Relaxed structures from a DFT study of a free-standing 0.64 nm thick (001) film of TiSi2 (Fddd); with a the shortest axis and c the longest, 3 atomic layers, with 5.1 Cl atoms/nm² adsorbed in an ordered layer on the top face

They can include metastable forms, forms that only their symmetry keeps from distorting, and reference structures, such as a clean host or a free molecule. Many lattices were held, and may come from another functional.

A film (1 Cl, 6 Si and 3 Ti atoms), relaxed in PBEsol:
10
Lattice="4.7607 0 0 -2.3597 4.1347 0 0 0 19.3" pbc="T T F"
Ti 2.633 0.036 7.379
Si 0.243 1.426 7.384
Si 2.651 2.781 7.389
Si 2.635 1.431 9.521
Si 0.255 2.772 9.516
Ti 0.244 0.04 9.563
Si 1.593 0.721 11.617
Si 1.354 3.384 11.611
Ti -0.923 2.085 11.817
Cl -0.857 1.969 14.041

A film (1 Cl, 6 Si and 3 Ti atoms), relaxed in r2SCAN:
10
Lattice="4.7607 0 0 -2.3597 4.1347 0 0 0 19.3" pbc="T T F"
Si 0.122 1.195 7.344
Si 2.539 2.589 7.344
Ti 0.151 3.959 7.337
Si 2.513 1.233 9.483
Si 0.148 2.551 9.483
Ti -2.23 3.959 9.547
Si 1.473 0.57 11.579
Si 1.188 3.214 11.579
Ti -1.05 1.892 11.811
Cl -1.05 1.892 14.054
